Relaxed surfaces of Ba2Si3O8 (P21)

Miller indices refer to the conventional cell with roughly a = 12.5 Å, b = 4.7 Å, c = 14.0 Å, beta = 93.5°. A slab's termination, or an adsorbate's site, needn't be the most stable one. Unless it was free, the lattice is the bulk crystal's, which may come from another functional.

A (100) slab (8 Ba, 32 O and 12 Si atoms), relaxed in r2SCAN with the first 20 atoms held:
52
Lattice="4.6926 0 0 0 13.9918 0 0 0 27.5186" pbc="T T F"
O 0.038 1.919 11.803
O 0.004 8.944 11.839
Ba 0.142 6.076 11.967
Ba 0.2 13.044 11.977
O 2.587 5.349 13.322
O 2.598 12.326 13.333
Si 4.563 2.229 13.404
Si 4.558 9.223 13.448
O 3 2.619 13.712
O 0.651 3.626 13.742
O 2.998 9.606 13.777
O 0.654 10.613 13.806
Si 2.211 4.009 14.071
Si 2.217 11.004 14.115
O 0.252 0.907 14.186
O 0.241 7.883 14.197
Ba 2.546 0.189 15.541
Ba 2.488 7.156 15.551
O 2.351 4.288 15.68
O 2.384 11.314 15.715
O 2.288 0.012 8.032
O 2.528 6.968 7.997
Ba 2.403 11.633 8.74
Ba 2.565 4.61 8.752
O 4.195 1.356 9.333
Si 2.684 0.686 9.406
Si 2.242 7.647 9.395
O 0.691 8.215 9.477
O 3.018 9.091 9.753
O 1.881 2.079 9.877
O 0.098 3.959 9.997
O 0.178 10.903 9.963
Si 0.329 2.392 10.257
Si 4.549 9.356 10.256
O 2.478 6.551 10.57
O 2.601 13.548 10.575
O 0.131 6.682 16.948
O 0.255 13.676 16.944
Si 2.203 3.876 17.262
Si 2.676 10.84 17.262
O 2.444 9.273 17.522
O 2.524 2.33 17.556
O 4.227 11.154 17.642
O 0.672 4.141 17.765
O 3.038 5.018 18.041
Si 4.589 5.585 18.124
Si 0.338 12.547 18.113
O 1.849 11.877 18.185
Ba 0.057 1.599 18.778
Ba 0.218 8.622 18.766
O 0.182 6.264 19.522
O 4.634 13.221 19.486

A (102) slab (16 Ba, 64 O and 24 Si atoms), relaxed in r2SCAN:
104
Lattice="4.6926 0 0 0 29.3311 0 0 0 28.6538" pbc="T T F"
Ba 0.222 10.899 8.423
Ba 0.085 25.624 8.391
O 0.292 8.549 8.734
O 4.623 23.28 8.708
O 2.608 11.517 9.322
O 2.493 26.219 9.278
Ba 0.19 3.685 9.795
Ba 4.652 18.365 9.775
O 3.045 7.239 9.989
Si 0.267 22.498 10.039
Si 4.564 7.797 10.056
O 0.352 15.949 10.142
O 1.809 22.004 10.079
O 4.597 1.259 10.163
O 2.271 19.326 10.448
O 4.16 21.102 10.394
O 2.55 4.612 10.47
O 0.692 6.444 10.527
Si 2.195 26.436 10.835
Si 2.281 6.142 10.931
Si 2.256 11.788 10.861
Si 2.598 20.843 10.918
O 0.678 11.329 11.045
O 0.609 26.014 11.039
O 2.411 13.33 11.281
O 2.442 27.953 11.303
O 4.676 8.799 11.369
O 0.006 23.446 11.372
Si 4.518 1.286 11.743
Si 0.394 15.968 11.722
O 2.962 25.404 11.849
O 3.032 10.82 11.928
Si 4.578 10.281 12.045
Si 4.525 24.933 12.02
O 0.213 2.768 12.287
O 4.672 17.443 12.265
O 3.001 1.002 12.378
O 1.897 15.692 12.398
O 2.513 6.319 12.505
O 4.276 14.757 12.521
O 2.475 20.992 12.508
O 0.626 0.088 12.569
Si 2.716 14.28 12.574
Si 2.184 28.928 12.59
Ba 2.343 18.428 13.325
Ba 2.568 3.747 13.352
O 0.217 24.88 13.547
O 0.301 10.194 13.559
Ba 0.194 7.313 13.81
Ba 0.153 21.989 13.831
O 2.452 13.557 13.967
O 2.476 28.214 13.981
O 0.106 4.808 14.687
O 0.129 19.482 14.672
Ba 2.541 11.052 14.844
Ba 2.499 25.707 14.823
O 2.648 8.171 15.095
O 2.563 22.816 15.107
Ba 0.222 14.618 15.301
Ba 4.689 29.269 15.328
O 1.93 3.608 16.132
Si 0.369 4.085 16.08
O 0.166 12.046 16.149
O 2.973 18.277 16.084
Si 4.531 18.768 16.064
O 0.129 26.704 16.146
O 4.244 2.673 16.256
O 0.655 17.363 16.276
O 2.326 0.922 16.389
O 2.559 15.597 16.367
Si 2.232 8.084 16.609
Si 2.179 22.763 16.633
O 0.686 7.545 16.726
O 0.616 22.292 16.805
Si 2.741 2.397 16.931
Si 2.171 17.079 16.911
O 2.33 9.566 17.285
O 2.352 24.25 17.282
O 0.065 5.035 17.373
O 0.096 19.743 17.35
O 3.025 7.036 17.609
O 2.955 21.683 17.615
Si 4.627 12.223 17.723
Si 0.252 26.853 17.736
Si 4.603 6.577 17.793
Si 4.541 21.26 17.819
O 3.039 11.921 18.127
O 0.204 13.753 18.184
O 4.617 28.37 18.206
O 1.813 26.594 18.26
O 2.698 2.416 18.512
O 2.251 17.106 18.491
Si 2.218 10.568 18.597
Si 2.613 25.198 18.615
O 4.156 25.692 18.574
O 0.699 11.126 18.665
Ba 2.306 0 18.879
Ba 2.536 14.68 18.859
O 0.261 6.848 19.332
O 0.147 21.477 19.376
O 2.638 9.816 19.92
O 2.277 24.416 19.945
Ba 2.568 7.466 20.231
Ba 2.431 22.072 20.262

A (101) slab (16 Ba, 64 O and 24 Si atoms), relaxed in r2SCAN:
104
Lattice="4.6926 0 0 0 19.3011 0 0 0 36.0313" pbc="T T F"
O 0.2 2.034 7.929
Ba 0.092 4.32 8.461
O 2.948 0.378 8.722
O 2.218 16.997 8.829
Si 4.403 1.009 9.023
Si 2.143 18.46 9.45
O 0.596 19.025 9.482
O 2.478 4.805 9.551
O 4.316 1.863 10.467
Ba 2.604 15.791 10.846
O 2.553 18.302 11.039
Si 2.113 4.69 11.099
O 0.53 4.234 11.175
Si 4.398 2.905 11.693
O 0.404 8.712 11.656
O 2.881 3.489 11.913
Ba 0.038 11.088 11.938
O 2.327 6.043 11.953
O 0.142 15.99 12.259
Ba 0.173 18.878 12.367
O 2.353 11.903 12.886
O 0.191 2.222 13.034
Si 0.397 8.282 13.179
O 4.287 13.553 13.376
O 1.956 14.545 13.395
Si 2.69 6.444 13.489
Si 0.389 14.995 13.473
O 4.25 6.921 13.593
O 1.877 7.843 13.811
Si 2.73 13.156 13.836
O 2.625 19.067 13.973
O 4.675 9.583 14.071
Ba 2.451 2.641 14.545
O 2.432 5.31 14.571
O 0.048 15.546 14.966
Ba 2.38 10.153 15.343
O 2.6 12.847 15.394
Si 2.249 18.56 15.412
O 0.684 18.07 15.459
Si 4.59 16.775 16.05
O 0.093 3.122 16.09
O 3.026 17.263 16.065
Ba 0.244 5.843 16.21
O 2.412 0.52 16.448
O 0.251 10.767 16.965
Ba 0.22 13.405 17.041
O 2.607 6.498 17.51
O 0.278 16.21 17.484
Si 4.617 2.891 17.661
O 3.048 9.17 17.822
Si 2.245 1.029 17.987
O 0.714 8.242 17.952
Si 4.592 9.664 18.044
O 3.06 2.452 18.08
O 0.702 1.524 18.21
Si 2.27 7.803 18.371
O 0.261 4.195 18.521
O 2.624 13.785 18.548
Ba 2.567 16.59 18.99
O 2.598 19.228 19.066
O 0.066 10.173 19.584
Ba 2.59 4.851 19.821
O 2.439 7.571 19.942
O 0.68 12.732 19.967
Si 2.244 13.219 19.981
Si 4.595 11.435 20.619
O 3.031 11.925 20.572
O 0.254 17.148 20.637
Ba 0.033 0.541 20.688
O 2.394 14.449 21.065
O 0.085 5.384 21.46
Ba 0.105 8.053 21.487
O 2.329 1.111 21.96
O 0.279 10.928 22.059
O 4.223 2.85 22.22
Si 0.384 16.839 22.195
O 1.904 3.773 22.439
Si 0.344 4.249 22.543
Si 2.735 14.999 22.558
O 4.303 15.449 22.636
O 1.941 16.442 22.655
Si 2.744 2.411 22.852
O 2.537 8.471 22.997
O 0.007 18.092 23.145
Ba 2.519 11.117 23.665
O 2.488 14.004 23.772
O 4.673 4.65 24.078
O 0.534 7.205 24.118
Ba 2.385 18.907 24.093
Si 2.051 7.788 24.338
O 2.75 1.982 24.375
Si 4.459 6.003 24.932
O 2.877 6.459 24.856
O 0.206 11.693 24.993
Ba 0.258 14.203 25.185
O 1.97 8.831 25.565
O 0.131 5.889 26.48
O 2.942 10.969 26.549
Si 4.489 11.535 26.581
Si 2.056 9.685 27.008
O 4.564 12.997 27.202
O 0.601 10.315 27.309
Ba 2.438 6.374 27.57
O 2.547 8.66 28.103
